Relaxed structures: Pnma TiSi(210) on P-3m1 BaMg2Bi2(10-11)

2 cells of TiSi(210) on 2 of BaMg2Bi2(10-11), with [001] along [1-210]; the film is strained by −2.6% and −4.9% in the plane and +1.2% along its normal. The learned potential PET-MAD placed the film on the substrate, for up to three pairs of terminations. DFT then relaxed up to 6 Å on each side of the interface, with the rest of the substrate held and the rest of the film rigid, and the same atoms of each slab alone.

The interface (12 Ba, 24 Bi, 24 Mg, 40 Si and 40 Ti atoms), relaxed in r2SCAN+rVV10:
140
Lattice="4.8605 0 0 0 18.5203 0 0 0 46.08" pbc="T T F"
Mg 2.426 4.896 6.52
Mg 4.857 14.156 6.52
Bi 4.859 6.357 6.811
Bi 2.428 15.617 6.811
Ba 2.429 8.946 7.097
Ba 4.859 18.207 7.097
Bi 2.429 2.222 7.341
Bi 4.859 11.483 7.341
Mg 4.859 3.629 8.242
Mg 2.429 12.89 8.242
Mg 0.001 6.782 9.745
Mg 2.432 16.042 9.745
Bi 2.43 8.273 10.599
Bi 4.86 17.533 10.599
Ba 2.43 1.607 10.881
Ba 0 10.867 10.881
Bi 0 4.191 11.138
Bi 2.43 13.451 11.138
Mg 2.43 5.658 11.964
Mg 0 14.918 11.964
Mg 2.43 8.728 13.548
Mg 0 17.988 13.548
Bi 2.43 0.936 14.374
Bi 0 10.196 14.374
Ba 0 3.52 14.631
Ba 2.43 12.78 14.631
Bi 2.43 6.104 14.887
Bi 0 15.364 14.887
Mg 0 7.572 15.713
Mg 2.43 16.832 15.713
Mg 2.43 1.382 17.297
Mg 0 10.642 17.297
Bi 0 2.849 18.123
Bi 2.43 12.109 18.123
Ba 2.43 5.433 18.38
Ba 0 14.693 18.38
Bi 0 8.017 18.637
Bi 2.43 17.277 18.637
Mg 0 0.225 19.463
Mg 2.43 9.485 19.463
Mg 0 3.295 21.047
Mg 2.43 12.555 21.047
Bi 2.43 4.763 21.873
Bi 0 14.023 21.873
Ba 4.857 7.311 22.139
Ba 2.445 16.612 22.156
Bi 2.474 9.92 22.32
Bi 4.847 0.634 22.388
Mg 2.404 2.081 23.089
Mg 0.064 11.379 23.145
Mg 2.324 5.253 24.812
Mg 0.186 14.519 24.779
Ba 2.413 9.226 25.685
Bi 2.609 15.984 25.707
Bi 4.708 6.699 25.765
Bi 2.397 2.522 25.954
Ba 0.111 18.489 26.05
Bi 0.194 11.787 26.098
Mg 2.666 13.254 26.509
Mg 4.792 3.951 26.742
Si 2.732 0.073 28.696
Si 1.823 4.71 28.743
Si 2.725 9.306 28.809
Si 1.676 13.936 28.852
Ti 2.799 16.178 28.876
Ti 1.653 2.322 28.991
Ti 2.946 6.904 29.03
Ti 1.568 11.537 29.062
Si 4.144 1.761 29.42
Si 0.297 15.666 29.399
Si 0.434 6.372 29.487
Si 4.085 11.001 29.493
Ti 0.394 8.813 29.628
Ti 4.046 13.444 29.616
Ti 0.394 18.101 29.627
Ti 4.138 4.202 29.692
Si 1.702 16.495 31.226
Si 2.8 2.603 31.269
Si 1.736 7.237 31.285
Si 2.763 11.865 31.298
Ti 2.853 0.157 31.398
Ti 1.652 4.791 31.443
Ti 1.636 14.061 31.442
Ti 2.849 9.427 31.451
Ti 0.427 2.062 31.915
Ti 4.066 15.957 31.923
Ti 4.099 6.689 31.952
Ti 0.401 11.323 31.955
Si 0.329 8.881 32.141
Si 4.163 13.517 32.132
Si 0.324 18.139 32.131
Si 4.178 4.245 32.164
Si 1.751 0.531 33.73
Si 2.751 5.163 33.749
Si 1.744 9.793 33.749
Si 2.751 14.425 33.745
Ti 2.839 2.72 33.893
Ti 1.658 7.351 33.893
Ti 2.839 11.98 33.893
Ti 1.658 16.611 33.893
Ti 0.41 4.617 34.405
Ti 4.087 9.246 34.405
Ti 0.41 13.877 34.405
Ti 4.087 18.507 34.405
Si 0.326 2.183 34.553
Si 4.172 6.813 34.553
Si 0.326 11.443 34.553
Si 4.172 16.074 34.553
Si 1.771 3.056 36.166
Si 2.726 7.687 36.164
Si 1.771 12.316 36.166
Si 2.726 16.948 36.164
Ti 1.635 0.628 36.346
Ti 2.859 5.258 36.346
Ti 1.635 9.888 36.346
Ti 2.859 14.519 36.346
Ti 4.103 2.521 36.89
Ti 0.395 7.152 36.89
Ti 4.103 11.781 36.89
Ti 0.395 16.412 36.89
Si 4.116 0.084 36.965
Si 0.381 4.714 36.965
Si 4.116 9.344 36.965
Si 0.381 13.974 36.965
Ti 1.653 3.114 38.681
Ti 2.846 7.743 38.679
Ti 1.653 12.374 38.681
Ti 2.846 17.003 38.679
Si 2.823 0.942 38.825
Si 1.672 5.573 38.827
Si 2.823 10.202 38.825
Si 1.672 14.833 38.827
Ti 0.439 0.391 39.128
Ti 4.056 5.022 39.127
Ti 0.439 9.651 39.128
Ti 4.056 14.282 39.127
Si 4.176 2.631 39.636
Si 0.322 7.26 39.638
Si 4.176 11.891 39.636
Si 0.322 16.52 39.638

The strained slab of Pnma TiSi(210) alone (40 Si and 40 Ti atoms), relaxed in r2SCAN+rVV10:
80
Lattice="4.8605 0 0 0 18.5203 0 0 0 24" pbc="T T F"
Si 2.748 0.019 6.519
Si 1.773 4.65 6.518
Si 2.748 9.28 6.518
Si 1.773 13.91 6.518
Ti 1.633 2.257 6.995
Ti 2.888 6.887 6.995
Ti 1.634 11.517 6.995
Ti 2.888 16.147 6.995
Si 4.121 1.705 7.284
Si 0.4 6.335 7.284
Si 4.122 10.965 7.284
Si 0.4 15.595 7.284
Ti 4.098 4.159 7.464
Ti 0.423 8.789 7.464
Ti 4.098 13.419 7.464
Ti 0.422 18.049 7.464
Si 2.83 2.576 9.155
Si 1.691 7.206 9.155
Si 2.831 11.836 9.155
Si 1.691 16.466 9.155
Ti 2.849 0.132 9.263
Ti 1.673 4.762 9.264
Ti 2.849 9.392 9.263
Ti 1.673 14.022 9.264
Ti 0.447 2.04 9.785
Ti 4.075 6.67 9.785
Ti 0.447 11.3 9.785
Ti 4.074 15.93 9.785
Si 4.203 4.235 9.985
Si 0.318 8.865 9.984
Si 4.203 13.495 9.984
Si 0.318 18.125 9.984
Si 1.757 0.498 11.591
Si 2.765 5.128 11.591
Si 1.757 9.758 11.591
Si 2.765 14.389 11.591
Ti 2.851 2.686 11.744
Ti 1.67 7.317 11.744
Ti 2.851 11.946 11.744
Ti 1.67 16.577 11.744
Ti 0.423 4.583 12.257
Ti 4.099 9.213 12.256
Ti 0.423 13.843 12.257
Ti 4.099 18.473 12.256
Si 0.339 2.149 12.404
Si 4.184 6.78 12.404
Si 0.339 11.409 12.404
Si 4.184 16.04 12.404
Si 1.783 3.022 14.017
Si 2.738 7.654 14.015
Si 1.783 12.282 14.017
Si 2.738 16.914 14.015
Ti 1.647 0.594 14.197
Ti 2.872 5.225 14.197
Ti 1.647 9.854 14.197
Ti 2.872 14.485 14.197
Ti 4.115 2.487 14.741
Ti 0.407 7.118 14.741
Ti 4.115 11.748 14.741
Ti 0.407 16.378 14.741
Si 4.128 0.05 14.816
Si 0.393 4.68 14.816
Si 4.128 9.31 14.816
Si 0.393 13.941 14.816
Ti 1.665 3.08 16.533
Ti 2.858 7.709 16.531
Ti 1.665 12.34 16.533
Ti 2.858 16.969 16.531
Si 2.835 0.908 16.677
Si 1.684 5.539 16.678
Si 2.835 10.168 16.677
Si 1.684 14.799 16.678
Ti 0.452 0.357 16.98
Ti 4.069 4.988 16.979
Ti 0.452 9.617 16.98
Ti 4.069 14.248 16.979
Si 4.189 2.597 17.487
Si 0.335 7.226 17.489
Si 4.189 11.857 17.487
Si 0.335 16.486 17.489
